Relaxed structures from a DFT study of Al on Si's site at the threading edge (a-type) dislocation in SiC (P63mc)

They can include metastable forms and reference structures, such as a clean host or a free molecule. Learned potentials proposed many of the starting structures, and made any amorphous part.

The defect in the dipole's cell (1 Al, 240 C and 239 Si atoms, charge +1), relaxed in r2SCAN:
480
Lattice="13.9724 -16.1839 0.0157 16.7774 16.1839 -0.0009 0 0 10.0766" pbc="T T T"
Si 19.763 -5.754 0.014
Si 3.014 -3.263 0.006
Si 8.912 -3.338 0.008
Si 11.862 -3.204 0.009
Si 9.953 -0.531 0.009
Si 12.96 -0.45 0.01
Si 16.008 -0.39 0.021
Si 23.293 -0.319 0.026
Si 4.038 2.111 0.009
Si 7.639 2.093 0.024
Si 10.837 2.239 0.007
Si 13.912 2.321 0.008
Si 16.894 2.434 0.017
Si 9.001 4.907 0.004
Si 12.117 4.999 0.004
Si 15.165 5.072 0.007
Si 18.166 5.157 0.005
Si 21.173 5.201 0.007
Si 4.816 -0.767 0.076
Si 7.124 -0.808 0.111
Si 19.168 -0.289 0.099
C 5.967 -3.467 1.85
C 19.693 2.609 1.848
C 14.831 -13.964 1.898
C 10.416 -11.256 1.886
C 13.487 -11.275 1.896
C 16.62 -11.309 1.908
C 8.996 -8.598 1.88
C 12.037 -8.609 1.891
C 15.117 -8.586 1.901
C 18.234 -8.566 1.908
C 21.333 -8.549 1.911
C 7.487 -6.012 1.875
C 10.511 -5.97 1.886
C 13.539 -5.904 1.896
C 16.629 -5.841 1.901
C 22.906 -5.775 1.906
C 19.769 -5.734 1.914
C 8.922 -3.378 1.883
C 3.03 -3.255 1.887
C 11.866 -3.229 1.897
C 14.903 -3.163 1.899
C 18.042 -3.05 1.905
C 24.618 -3.09 1.903
C 21.397 -2.965 1.893
C 7.326 -0.774 1.93
C 4.691 -0.67 1.928
C 10.048 -0.554 1.888
C 1.838 -0.489 1.875
C 12.981 -0.457 1.894
C 15.988 -0.386 1.902
C 26.519 -0.417 1.894
C 29.585 -0.443 1.896
C 23.413 -0.327 1.908
C 18.954 -0.12 1.897
C 4.089 2.106 1.897
C 7.489 2.052 1.905
C 10.765 2.206 1.897
C 28.498 2.249 1.889
C 13.87 2.301 1.889
C 25.467 2.295 1.877
C 16.836 2.419 1.881
C 22.58 2.486 1.856
C 5.812 4.814 1.895
C 8.971 4.879 1.904
C 12.095 4.971 1.895
C 15.146 5.05 1.889
C 24.187 5.025 1.869
C 18.137 5.134 1.878
C 21.17 5.139 1.878
C 22.721 7.648 1.876
C 10.469 7.663 1.894
C 13.559 7.702 1.89
C 16.604 7.734 1.884
C 19.648 7.703 1.88
C 21.204 10.222 1.874
C 18.18 10.341 1.883
C 12.058 10.382 1.889
C 15.138 10.385 1.885
C 16.82 13.037 1.886
C 13.765 13.063 1.885
Si 13.197 -14.858 2.525
Si 11.91 -12.164 2.523
Si 15.009 -12.182 2.524
Si 10.496 -9.496 2.522
Si 13.564 -9.495 2.525
Si 16.668 -9.493 2.527
Si 19.787 -9.514 2.528
Si 9.004 -6.863 2.522
Si 5.949 -6.818 2.521
Si 12.036 -6.842 2.524
Si 15.102 -6.785 2.526
Si 18.221 -6.717 2.529
Si 21.332 -6.692 2.534
Si 7.462 -4.296 2.514
Si 4.457 -4.242 2.514
Si 10.434 -4.221 2.522
Si 13.425 -4.121 2.526
Si 16.527 -4.033 2.527
Si 22.987 -3.961 2.546
Si 26.146 -4.013 2.533
Si 19.739 -3.861 2.543
Si 5.994 -1.763 2.51
Si 8.746 -1.638 2.519
Si 3.199 -1.493 2.534
Si 11.581 -1.445 2.521
Si 14.568 -1.378 2.518
Si 17.687 -1.258 2.512
Si 24.91 -1.316 2.537
Si 27.998 -1.346 2.528
Si 5.676 1 2.477
Si 9.268 1.159 2.507
Si 2.357 1.261 2.506
Si 12.428 1.316 2.516
Si 15.459 1.397 2.513
Si 23.912 1.436 2.535
Si 26.909 1.354 2.523
Si 18.377 1.54 2.487
Si 4.198 3.919 2.503
Si 7.41 3.89 2.503
Si 10.584 4.012 2.513
Si 13.672 4.095 2.518
Si 25.638 4.066 2.518
Si 16.684 4.185 2.518
Si 22.653 4.236 2.525
Si 19.657 4.321 2.527
Si 8.927 6.715 2.519
Si 12.033 6.775 2.52
Si 15.095 6.825 2.521
Si 24.231 6.762 2.518
Si 18.12 6.868 2.522
Si 21.178 6.856 2.523
Si 19.668 9.428 2.521
Si 10.488 9.48 2.52
Si 13.59 9.488 2.519
Si 16.64 9.488 2.52
Si 18.274 12.091 2.521
Si 15.261 12.155 2.518
Si 17.063 14.811 2.515
Si 21.095 1.846 2.646
Si 21.904 -1.291 2.658
C 5.969 -1.854 4.327
C 13.247 -14.864 4.424
C 11.933 -12.171 4.418
C 15.028 -12.186 4.423
C 10.505 -9.504 4.414
C 13.574 -9.5 4.421
C 16.675 -9.494 4.429
C 19.791 -9.527 4.436
C 9.008 -6.873 4.405
C 12.038 -6.851 4.416
C 5.946 -6.829 4.401
C 15.102 -6.787 4.427
C 18.224 -6.72 4.436
C 21.335 -6.704 4.44
C 4.451 -4.271 4.387
C 7.464 -4.327 4.391
C 10.434 -4.244 4.406
C 13.412 -4.129 4.422
C 16.519 -4.032 4.433
C 26.173 -4.026 4.432
C 19.753 -3.847 4.446
C 8.773 -1.711 4.4
C 3.243 -1.516 4.409
C 11.547 -1.47 4.416
C 14.538 -1.394 4.416
C 28.059 -1.358 4.422
C 17.653 -1.284 4.418
C 21.953 -1.306 4.408
C 24.98 -1.324 4.413
C 5.639 1.068 4.418
C 9.254 1.166 4.424
C 2.398 1.265 4.416
C 12.383 1.306 4.421
C 26.958 1.342 4.416
C 15.409 1.384 4.417
C 23.953 1.41 4.412
C 18.309 1.564 4.412
C 21.099 1.676 4.377
C 4.204 3.927 4.412
C 7.404 3.862 4.417
C 10.574 4.001 4.418
C 13.658 4.077 4.418
C 25.651 4.054 4.412
C 16.67 4.171 4.412
C 22.66 4.217 4.394
C 19.641 4.296 4.405
C 8.923 6.699 4.421
C 12.034 6.759 4.419
C 15.095 6.812 4.413
C 21.172 6.843 4.4
C 24.234 6.758 4.404
C 18.116 6.858 4.403
C 19.666 9.415 4.398
C 10.499 9.46 4.422
C 13.602 9.476 4.415
C 16.649 9.478 4.407
C 15.288 12.143 4.409
C 18.293 12.079 4.4
C 17.117 14.796 4.41
C 23.001 -3.996 4.451
Si 14.865 -13.969 5.047
Si 10.432 -11.266 5.042
Si 13.503 -11.283 5.043
Si 16.627 -11.315 5.041
Si 9 -8.605 5.041
Si 12.041 -8.617 5.043
Si 15.12 -8.594 5.044
Si 18.236 -8.579 5.047
Si 7.484 -6.03 5.041
Si 10.506 -5.985 5.043
Si 13.531 -5.915 5.045
Si 16.624 -5.85 5.047
Si 19.774 -5.752 5.048
Si 5.963 -3.515 5.044
Si 8.91 -3.43 5.048
Si 3.055 -3.271 5.034
Si 11.838 -3.246 5.043
Si 14.878 -3.174 5.045
Si 24.658 -3.099 5.049
Si 4.802 -0.691 5.003
Si 12.916 -0.47 5.042
Si 15.924 -0.373 5.025
Si 23.492 -0.365 5.025
Si 26.593 -0.431 5.04
Si 18.864 -0.08 5.023
Si 7.479 2.01 5.041
Si 4.093 2.117 5.025
Si 10.738 2.203 5.039
Si 28.536 2.238 5.044
Si 13.826 2.292 5.042
Si 25.501 2.28 5.043
Si 16.784 2.421 5.039
Si 22.577 2.457 5.022
Si 19.71 2.565 5.021
Si 5.811 4.8 5.032
Si 8.96 4.856 5.03
Si 12.083 4.961 5.037
Si 15.131 5.046 5.039
Si 24.192 5.021 5.038
Si 18.134 5.132 5.04
Si 21.172 5.121 5.032
Si 10.473 7.646 5.036
Si 22.719 7.639 5.038
Si 13.561 7.695 5.038
Si 16.607 7.731 5.039
Si 19.649 7.698 5.038
Si 21.203 10.209 5.039
Si 18.191 10.336 5.036
Si 12.075 10.372 5.037
Si 15.154 10.379 5.037
Si 16.855 13.03 5.036
Si 13.804 13.056 5.033
Si 21.332 -8.564 5.05
Si 22.925 -5.802 5.055
Si 18.038 -3.067 5.051
Si 21.462 -2.978 5.062
Si 7.289 -1.035 5.1
Si 9.973 -0.569 5.063
Si 1.916 -0.498 5.056
Si 29.653 -0.451 5.051
C 19.546 -0.454 6.682
C 14.853 -13.966 6.941
C 10.425 -11.253 6.928
C 13.494 -11.271 6.933
C 16.619 -11.308 6.937
C 9.001 -8.583 6.921
C 12.039 -8.597 6.93
C 15.118 -8.583 6.937
C 18.234 -8.581 6.946
C 21.333 -8.562 6.949
C 7.488 -6.001 6.915
C 10.503 -5.949 6.925
C 13.535 -5.891 6.935
C 16.632 -5.838 6.944
C 19.767 -5.758 6.949
C 5.962 -3.495 6.905
C 8.883 -3.355 6.914
C 3.047 -3.271 6.904
C 11.836 -3.219 6.928
C 14.902 -3.146 6.937
C 24.62 -3.102 6.947
C 18.066 -3.046 6.948
C 5.141 -0.779 6.876
C 6.782 -0.809 6.887
C 9.819 -0.556 6.94
C 2.036 -0.504 6.939
C 12.891 -0.469 6.928
C 15.978 -0.399 6.907
C 23.561 -0.42 6.878
C 26.595 -0.43 6.933
C 29.674 -0.449 6.94
C 4.097 2.116 6.928
C 7.577 2.086 6.939
C 10.785 2.226 6.936
C 28.522 2.245 6.933
C 13.856 2.31 6.937
C 25.485 2.289 6.928
C 16.799 2.465 6.929
C 19.675 2.597 6.898
C 22.562 2.578 6.861
C 5.823 4.791 6.934
C 8.987 4.893 6.926
C 12.1 4.985 6.93
C 24.189 5.05 6.917
C 15.14 5.071 6.927
C 18.138 5.162 6.916
C 21.149 5.173 6.904
C 10.472 7.667 6.932
C 13.562 7.713 6.928
C 16.607 7.749 6.921
C 19.642 7.729 6.913
C 22.716 7.668 6.914
C 21.2 10.231 6.912
C 12.064 10.384 6.93
C 15.148 10.394 6.924
C 18.184 10.351 6.915
C 16.851 13.04 6.919
C 13.785 13.065 6.922
C 22.902 -5.78 6.955
C 21.383 -2.974 6.967
Si 4.588 -2.486 7.546
Si 19.678 -2.155 7.529
Si 24.09 3.313 7.546
Si 16.509 -13.11 7.57
Si 13.341 -13.05 7.566
Si 11.98 -10.372 7.563
Si 15.075 -10.389 7.565
Si 18.221 -10.436 7.568
Si 8.952 -10.319 7.561
Si 7.486 -7.716 7.561
Si 10.521 -7.707 7.563
Si 13.569 -7.689 7.564
Si 16.666 -7.67 7.566
Si 19.778 -7.625 7.569
Si 5.962 -5.178 7.563
Si 8.969 -5.101 7.567
Si 11.977 -5.006 7.563
Si 15.041 -4.959 7.564
Si 18.16 -4.887 7.568
Si 24.501 -4.891 7.568
Si 21.348 -4.829 7.572
Si 7.353 -2.549 7.569
Si 10.259 -2.336 7.565
Si 13.279 -2.259 7.564
Si 16.388 -2.193 7.569
Si 26.258 -2.205 7.563
Si 23.107 -2.124 7.561
Si 3.757 0.343 7.566
Si 8.093 0.336 7.587
Si 0.556 0.447 7.559
Si 11.232 0.454 7.572
Si 14.265 0.545 7.576
Si 25.141 0.509 7.553
Si 28.2 0.477 7.567
Al 22.423 0.853 7.608
Si 5.828 2.924 7.571
Si 9.111 3.088 7.561
Si 12.252 3.201 7.565
Si 27.048 3.166 7.563
Si 15.255 3.325 7.577
Si 18.203 3.464 7.571
Si 21.166 3.479 7.556
Si 7.38 5.765 7.556
Si 10.51 5.855 7.558
Si 13.591 5.939 7.561
Si 16.619 6.011 7.564
Si 19.648 6.023 7.561
Si 22.699 5.954 7.558
Si 21.189 8.522 7.559
Si 8.91 8.571 7.558
Si 12.017 8.594 7.557
Si 15.09 8.629 7.558
Si 18.139 8.614 7.558
Si 19.733 11.171 7.556
Si 13.636 11.288 7.554
Si 16.705 11.275 7.555
Si 18.427 13.909 7.555
Si 15.382 13.963 7.552
Si 17.073 0.802 7.659
Si 19.709 0.979 7.687
C 8.938 -10.315 9.442
C 7.488 -7.699 9.44
C 5.966 -5.148 9.434
C 8.985 -5.083 9.448
C 4.53 -2.472 9.43
C 7.411 -2.507 9.432
C 3.567 0.37 9.436
C 8.295 0.375 9.442
C 20.347 0.903 9.425
C 27.011 3.178 9.449
C 24.061 3.312 9.424
C 18.263 3.424 9.431
C 21.171 3.529 9.419
C 16.637 6 9.447
C 19.651 6.027 9.439
C 22.705 5.974 9.435
C 21.192 8.531 9.44
C 18.134 8.614 9.445
C 19.717 11.174 9.445
C 16.686 11.281 9.449
C 18.376 13.919 9.446
C 15.331 13.971 9.447
C 14.427 -15.724 9.459
C 16.48 -13.101 9.473
C 13.303 -13.04 9.461
C 11.965 -10.363 9.455
C 15.063 -10.381 9.466
C 18.221 -10.434 9.475
C 10.52 -7.699 9.45
C 13.568 -7.678 9.461
C 16.667 -7.662 9.469
C 19.776 -7.609 9.476
C 11.991 -4.989 9.458
C 15.053 -4.946 9.463
C 18.162 -4.873 9.47
C 24.477 -4.87 9.47
C 21.324 -4.799 9.478
C 10.309 -2.31 9.454
C 13.323 -2.237 9.461
C 16.407 -2.169 9.469
C 26.204 -2.191 9.464
C 19.609 -2.06 9.47
C 23.028 -2.106 9.472
C 11.35 0.473 9.452
C 14.389 0.54 9.459
C 24.99 0.538 9.457
C 28.108 0.486 9.459
C 17.408 0.664 9.457
C 21.959 0.83 9.482
C 5.835 2.883 9.468
C 9.15 3.104 9.468
C 12.305 3.211 9.46
C 15.333 3.302 9.454
C 7.383 5.769 9.463
C 10.524 5.867 9.461
C 13.612 5.939 9.455
C 8.905 8.586 9.461
C 12.013 8.604 9.456
C 15.087 8.631 9.45
C 13.614 11.297 9.451
Si 14.801 -13.961 10.085
Si 13.473 -11.266 10.083
Si 16.602 -11.303 10.087
Si 10.405 -11.243 10.079
Si 8.992 -8.577 10.079
Si 12.032 -8.592 10.081
Si 15.11 -8.579 10.083
Si 18.232 -8.576 10.086
Si 21.332 -8.552 10.09
Si 7.487 -5.978 10.08
Si 10.507 -5.944 10.081
Si 13.538 -5.886 10.082
Si 16.632 -5.837 10.083
Si 22.892 -5.756 10.086
Si 5.961 -3.432 10.065
Si 14.912 -3.146 10.084
Si 18.063 -3.053 10.08
Si 24.58 -3.066 10.084
Si 21.348 -2.938 10.075
Si 1.903 -0.493 10.068
Si 26.479 -0.41 10.082
Si 29.585 -0.439 10.086
Si 25.436 2.305 10.072
Si 28.472 2.253 10.081
Si 22.531 2.52 10.065
Si 19.778 2.607 10.079
Si 5.822 4.791 10.073
Si 24.172 5.046 10.069
Si 10.474 7.682 10.076
Si 13.563 7.723 10.078
Si 19.648 7.74 10.081
Si 22.724 7.684 10.077
Si 16.61 7.752 10.079
Si 21.204 10.252 10.078
Si 12.048 10.402 10.073
Si 15.134 10.403 10.075
Si 18.173 10.356 10.078
Si 13.746 13.08 10.072
Si 16.812 13.052 10.076

The host after the guest has left (240 C and 240 Si atoms), relaxed in r2SCAN:
480
Lattice="13.9724 -16.1839 0.0157 16.7774 16.1839 -0.0009 0 0 10.0766" pbc="T T T"
Si 3.007 -3.27 0.007
Si 8.903 -3.331 0.009
Si 11.853 -3.199 0.008
Si 9.946 -0.524 0.008
Si 12.96 -0.445 0.006
Si 16.021 -0.383 0.008
Si 26.493 -0.405 0.013
Si 23.331 -0.292 0.02
Si 4.046 2.111 0.011
Si 7.646 2.099 0.023
Si 10.847 2.242 0.003
Si 9.007 4.914 0.002
Si 21.183 5.195 0.009
Si 16.808 13.047 0.001
Si 4.805 -0.772 0.076
Si 7.112 -0.802 0.113
Si 19.164 -0.248 0.072
C 19.708 2.606 1.843
C 14.84 -13.964 1.9
C 10.423 -11.253 1.89
C 13.493 -11.274 1.899
C 16.626 -11.309 1.908
C 8.997 -8.595 1.884
C 12.036 -8.606 1.893
C 15.116 -8.586 1.901
C 18.233 -8.562 1.907
C 21.331 -8.54 1.91
C 7.483 -6.01 1.877
C 10.503 -5.964 1.888
C 13.53 -5.904 1.896
C 16.62 -5.84 1.9
C 22.898 -5.76 1.907
C 19.761 -5.724 1.912
C 5.957 -3.472 1.85
C 8.908 -3.366 1.885
C 3.021 -3.263 1.888
C 11.853 -3.225 1.896
C 14.887 -3.164 1.898
C 24.611 -3.079 1.908
C 18.024 -3.049 1.903
C 21.384 -2.946 1.895
C 7.297 -0.76 1.937
C 4.676 -0.68 1.927
C 1.833 -0.492 1.876
C 10.032 -0.546 1.887
C 12.969 -0.456 1.891
C 15.978 -0.391 1.895
C 26.523 -0.413 1.902
C 29.586 -0.443 1.899
C 23.419 -0.312 1.903
C 18.963 -0.123 1.892
C 4.103 2.1 1.897
C 7.502 2.059 1.904
C 10.773 2.213 1.894
C 13.877 2.299 1.884
C 25.481 2.303 1.884
C 28.508 2.251 1.894
C 16.847 2.404 1.865
C 22.586 2.487 1.856
C 5.817 4.817 1.894
C 8.975 4.886 1.902
C 12.1 4.974 1.892
C 15.153 5.041 1.883
C 24.192 5.028 1.877
C 18.144 5.122 1.874
C 21.177 5.138 1.881
C 22.722 7.649 1.879
C 10.468 7.671 1.893
C 13.56 7.7 1.888
C 16.605 7.725 1.883
C 19.648 7.695 1.88
C 21.199 10.217 1.875
C 18.175 10.333 1.884
C 12.053 10.387 1.89
C 15.135 10.381 1.886
C 16.816 13.033 1.888
C 13.761 13.064 1.889
Si 13.205 -14.859 2.528
Si 11.916 -12.161 2.526
Si 15.015 -12.182 2.524
Si 10.497 -9.493 2.525
Si 13.564 -9.493 2.527
Si 16.67 -9.49 2.527
Si 19.788 -9.507 2.527
Si 9 -6.86 2.524
Si 5.946 -6.819 2.523
Si 12.029 -6.838 2.525
Si 15.095 -6.783 2.525
Si 18.215 -6.709 2.528
Si 21.326 -6.679 2.532
Si 7.454 -4.295 2.516
Si 4.448 -4.249 2.516
Si 10.422 -4.213 2.522
Si 13.413 -4.118 2.524
Si 16.513 -4.029 2.525
Si 26.136 -4.006 2.535
Si 22.968 -3.938 2.549
Si 19.724 -3.844 2.541
Si 5.977 -1.772 2.512
Si 8.727 -1.622 2.522
Si 3.189 -1.502 2.534
Si 11.57 -1.439 2.52
Si 14.56 -1.375 2.513
Si 24.901 -1.304 2.545
Si 27.997 -1.345 2.534
Si 17.678 -1.248 2.501
Si 5.708 0.978 2.472
Si 9.282 1.175 2.505
Si 2.366 1.257 2.506
Si 12.437 1.319 2.513
Si 15.471 1.391 2.507
Si 23.919 1.446 2.535
Si 26.917 1.357 2.529
Si 18.392 1.536 2.481
Si 4.207 3.916 2.502
Si 7.418 3.896 2.501
Si 10.59 4.018 2.511
Si 13.679 4.09 2.514
Si 25.644 4.071 2.524
Si 16.693 4.165 2.509
Si 22.656 4.231 2.53
Si 19.664 4.307 2.526
Si 8.927 6.723 2.517
Si 12.033 6.777 2.518
Si 15.097 6.814 2.518
Si 24.231 6.763 2.523
Si 18.122 6.852 2.52
Si 21.179 6.851 2.524
Si 19.663 9.418 2.522
Si 10.48 9.491 2.519
Si 13.585 9.486 2.518
Si 16.636 9.477 2.521
Si 18.266 12.082 2.522
Si 15.254 12.151 2.52
Si 17.06 14.807 2.517
Si 21.099 1.826 2.649
Si 21.882 -1.256 2.659
C 5.956 -1.861 4.328
C 13.256 -14.864 4.427
C 11.939 -12.169 4.422
C 15.034 -12.185 4.425
C 10.505 -9.502 4.416
C 13.573 -9.499 4.422
C 16.676 -9.493 4.429
C 19.79 -9.521 4.436
C 9.002 -6.871 4.407
C 5.943 -6.829 4.403
C 12.029 -6.85 4.417
C 15.092 -6.79 4.426
C 18.216 -6.715 4.435
C 21.327 -6.692 4.439
C 4.442 -4.277 4.388
C 7.455 -4.326 4.392
C 10.418 -4.239 4.406
C 13.391 -4.133 4.419
C 16.495 -4.039 4.43
C 26.161 -4.016 4.436
C 19.733 -3.832 4.444
C 8.753 -1.699 4.402
C 3.233 -1.524 4.409
C 11.527 -1.467 4.415
C 14.503 -1.402 4.411
C 28.059 -1.357 4.427
C 17.602 -1.301 4.397
C 21.968 -1.283 4.406
C 24.977 -1.306 4.429
C 5.653 1.058 4.417
C 9.257 1.175 4.423
C 2.405 1.261 4.417
C 12.382 1.308 4.418
C 26.971 1.347 4.422
C 15.408 1.381 4.412
C 23.971 1.423 4.413
C 18.309 1.576 4.394
C 21.123 1.683 4.387
C 4.211 3.925 4.412
C 7.409 3.868 4.416
C 10.576 4.006 4.416
C 13.659 4.075 4.414
C 25.661 4.06 4.417
C 16.672 4.162 4.408
C 22.672 4.221 4.406
C 19.651 4.288 4.403
C 8.921 6.707 4.42
C 12.031 6.763 4.417
C 15.093 6.805 4.412
C 18.116 6.845 4.404
C 21.175 6.841 4.401
C 24.237 6.762 4.408
C 19.661 9.407 4.4
C 10.489 9.471 4.423
C 13.594 9.477 4.416
C 16.643 9.47 4.408
C 15.281 12.14 4.411
C 18.285 12.071 4.402
C 17.114 14.791 4.413
C 22.983 -3.978 4.457
Si 14.872 -13.97 5.048
Si 10.438 -11.262 5.046
Si 13.508 -11.282 5.045
Si 16.633 -11.314 5.041
Si 9 -8.602 5.045
Si 12.039 -8.615 5.045
Si 15.117 -8.594 5.044
Si 18.234 -8.573 5.046
Si 21.33 -8.553 5.049
Si 7.479 -6.029 5.043
Si 10.498 -5.98 5.044
Si 13.52 -5.915 5.044
Si 16.611 -5.85 5.046
Si 19.764 -5.735 5.046
Si 5.953 -3.519 5.047
Si 8.896 -3.422 5.049
Si 3.046 -3.279 5.035
Si 11.823 -3.242 5.043
Si 14.854 -3.178 5.043
Si 18.006 -3.068 5.049
Si 4.79 -0.699 5.003
Si 12.895 -0.468 5.047
Si 15.869 -0.377 5.046
Si 26.596 -0.423 5.047
Si 23.487 -0.343 5.027
Si 7.492 2.016 5.039
Si 4.103 2.113 5.023
Si 10.746 2.208 5.039
Si 28.546 2.24 5.048
Si 13.833 2.288 5.042
Si 25.514 2.287 5.049
Si 22.594 2.463 5.032
Si 19.728 2.554 5.038
Si 5.816 4.805 5.031
Si 8.965 4.864 5.028
Si 12.089 4.962 5.035
Si 15.139 5.033 5.038
Si 24.2 5.025 5.045
Si 18.141 5.113 5.043
Si 21.175 5.117 5.033
Si 22.718 7.638 5.041
Si 10.471 7.655 5.035
Si 13.561 7.692 5.037
Si 16.608 7.718 5.039
Si 19.647 7.686 5.039
Si 21.196 10.202 5.041
Si 18.185 10.326 5.037
Si 12.067 10.379 5.038
Si 15.149 10.374 5.038
Si 16.849 13.024 5.037
Si 13.797 13.058 5.036
Si 22.913 -5.782 5.055
Si 24.642 -3.082 5.051
Si 21.44 -2.936 5.064
Si 7.268 -1.021 5.098
Si 9.959 -0.562 5.064
Si 1.912 -0.502 5.057
Si 29.653 -0.452 5.054
Si 18.674 -0.056 5.106
Si 16.793 2.413 5.05
C 14.862 -13.966 6.942
C 13.501 -11.27 6.935
C 16.625 -11.306 6.937
C 10.436 -11.247 6.932
C 9.004 -8.577 6.924
C 12.039 -8.596 6.932
C 15.115 -8.585 6.938
C 18.233 -8.575 6.945
C 21.332 -8.55 6.948
C 7.484 -5.997 6.917
C 10.495 -5.946 6.926
C 13.522 -5.896 6.934
C 16.615 -5.846 6.943
C 19.753 -5.742 6.946
C 5.953 -3.497 6.908
C 3.039 -3.277 6.905
C 8.87 -3.35 6.915
C 11.816 -3.218 6.927
C 14.863 -3.162 6.933
C 18.007 -3.067 6.944
C 24.598 -3.065 6.949
C 5.131 -0.782 6.876
C 6.77 -0.807 6.89
C 2.033 -0.507 6.94
C 9.804 -0.548 6.941
C 12.868 -0.465 6.932
C 15.906 -0.406 6.926
C 26.598 -0.419 6.939
C 29.676 -0.449 6.942
C 18.942 -0.302 6.89
C 23.55 -0.337 6.913
C 4.104 2.116 6.927
C 7.582 2.09 6.937
C 10.791 2.229 6.934
C 28.537 2.248 6.937
C 13.871 2.296 6.932
C 25.514 2.301 6.934
C 16.858 2.375 6.929
C 22.626 2.549 6.896
C 19.734 2.587 6.901
C 5.827 4.797 6.933
C 8.991 4.9 6.924
C 12.106 4.985 6.927
C 15.159 5.038 6.925
C 18.152 5.126 6.919
C 24.205 5.057 6.923
C 21.178 5.177 6.902
C 10.468 7.68 6.931
C 13.564 7.707 6.927
C 16.61 7.731 6.921
C 19.645 7.714 6.914
C 22.722 7.672 6.917
C 21.195 10.225 6.913
C 18.18 10.341 6.917
C 12.053 10.397 6.932
C 15.143 10.388 6.925
C 16.845 13.035 6.92
C 13.777 13.068 6.926
C 22.882 -5.745 6.956
C 21.317 -2.882 6.965
Si 4.578 -2.491 7.547
Si 22.328 0.847 7.536
Si 20.115 0.907 7.546
Si 21.192 3.483 7.549
Si 16.517 -13.109 7.57
Si 13.352 -13.048 7.568
Si 11.987 -10.368 7.566
Si 15.079 -10.388 7.565
Si 18.225 -10.43 7.567
Si 8.962 -10.313 7.566
Si 7.488 -7.712 7.564
Si 10.521 -7.702 7.565
Si 13.566 -7.689 7.565
Si 16.661 -7.669 7.566
Si 19.776 -7.611 7.567
Si 22.876 -7.591 7.574
Si 5.956 -5.181 7.564
Si 8.962 -5.095 7.568
Si 11.968 -5.003 7.563
Si 15.024 -4.963 7.564
Si 18.137 -4.886 7.565
Si 24.487 -4.865 7.569
Si 21.315 -4.778 7.572
Si 7.341 -2.545 7.57
Si 10.246 -2.33 7.564
Si 13.257 -2.255 7.562
Si 16.333 -2.197 7.562
Si 26.252 -2.191 7.568
Si 19.523 -2.073 7.556
Si 23.074 -2.08 7.569
Si 3.754 0.342 7.567
Si 8.086 0.338 7.587
Si 0.557 0.447 7.561
Si 11.23 0.453 7.569
Si 14.286 0.518 7.569
Si 25.152 0.535 7.567
Si 28.204 0.48 7.571
Si 17.277 0.617 7.578
Si 5.835 2.928 7.57
Si 9.121 3.093 7.558
Si 12.273 3.195 7.561
Si 27.067 3.172 7.568
Si 15.311 3.266 7.565
Si 24.125 3.325 7.561
Si 18.248 3.397 7.561
Si 7.385 5.774 7.554
Si 10.518 5.861 7.555
Si 13.609 5.922 7.558
Si 16.636 5.981 7.56
Si 19.656 5.999 7.56
Si 22.713 5.959 7.562
Si 21.187 8.514 7.56
Si 12.018 8.599 7.557
Si 15.094 8.618 7.558
Si 18.14 8.598 7.558
Si 19.726 11.162 7.557
Si 13.631 11.289 7.556
Si 16.701 11.267 7.556
Si 18.421 13.904 7.556
Si 15.377 13.962 7.555
C 8.95 -10.307 9.448
C 7.491 -7.695 9.443
C 5.96 -5.15 9.435
C 4.521 -2.476 9.429
C 7.399 -2.503 9.436
C 3.564 0.37 9.436
C 8.285 0.377 9.443
C 17.441 0.616 9.444
C 20.402 0.898 9.43
C 22.034 0.858 9.429
C 15.357 3.28 9.445
C 24.091 3.327 9.434
C 18.288 3.398 9.425
C 21.196 3.533 9.416
C 16.649 5.986 9.444
C 19.66 6.016 9.439
C 22.716 5.977 9.439
C 21.192 8.526 9.442
C 15.091 8.625 9.45
C 18.136 8.605 9.445
C 19.712 11.168 9.446
C 18.371 13.916 9.447
C 15.329 13.97 9.45
C 14.431 -15.724 9.461
C 16.488 -13.099 9.473
C 13.314 -13.038 9.463
C 11.973 -10.359 9.458
C 15.069 -10.38 9.467
C 18.226 -10.43 9.474
C 10.522 -7.693 9.453
C 13.567 -7.677 9.461
C 16.665 -7.661 9.468
C 19.775 -7.6 9.475
C 22.875 -7.585 9.476
C 8.979 -5.077 9.45
C 11.984 -4.986 9.458
C 15.042 -4.948 9.462
C 18.149 -4.871 9.468
C 24.473 -4.858 9.471
C 21.313 -4.777 9.477
C 10.298 -2.305 9.454
C 13.309 -2.237 9.458
C 16.385 -2.179 9.463
C 26.204 -2.185 9.469
C 19.577 -2.052 9.48
C 23.021 -2.085 9.475
C 11.342 0.476 9.45
C 14.387 0.534 9.456
C 25.023 0.549 9.464
C 28.12 0.489 9.464
C 5.84 2.887 9.467
C 9.155 3.109 9.466
C 12.316 3.211 9.457
C 27.029 3.185 9.454
C 7.387 5.776 9.461
C 10.529 5.872 9.459
C 13.623 5.932 9.452
C 12.016 8.607 9.455
C 13.613 11.297 9.452
C 16.684 11.276 9.45
Si 14.81 -13.961 10.087
Si 13.48 -11.263 10.085
Si 16.608 -11.301 10.088
Si 10.415 -11.238 10.083
Si 8.996 -8.571 10.082
Si 12.033 -8.589 10.083
Si 15.111 -8.577 10.084
Si 18.232 -8.57 10.085
Si 21.331 -8.541 10.088
Si 7.484 -5.976 10.082
Si 10.503 -5.938 10.083
Si 13.532 -5.884 10.082
Si 16.625 -5.834 10.081
Si 19.754 -5.74 10.088
Si 22.882 -5.738 10.085
Si 5.953 -3.434 10.065
Si 14.899 -3.144 10.081
Si 24.57 -3.052 10.088
Si 18.042 -3.045 10.081
Si 21.32 -2.911 10.073
Si 1.902 -0.495 10.069
Si 29.59 -0.44 10.089
Si 13.93 2.311 10.076
Si 25.456 2.313 10.081
Si 28.484 2.256 10.085
Si 16.925 2.386 10.066
Si 22.56 2.533 10.064
Si 19.81 2.575 10.06
Si 5.827 4.797 10.071
Si 12.126 4.998 10.076
Si 15.18 5.05 10.074
Si 18.178 5.127 10.075
Si 24.184 5.054 10.078
Si 10.474 7.689 10.074
Si 13.567 7.717 10.075
Si 16.614 7.735 10.077
Si 19.649 7.727 10.08
Si 22.726 7.683 10.08
Si 21.2 10.246 10.079
Si 18.17 10.346 10.079
Si 12.043 10.407 10.073
Si 15.132 10.396 10.076
Si 13.742 13.08 10.075
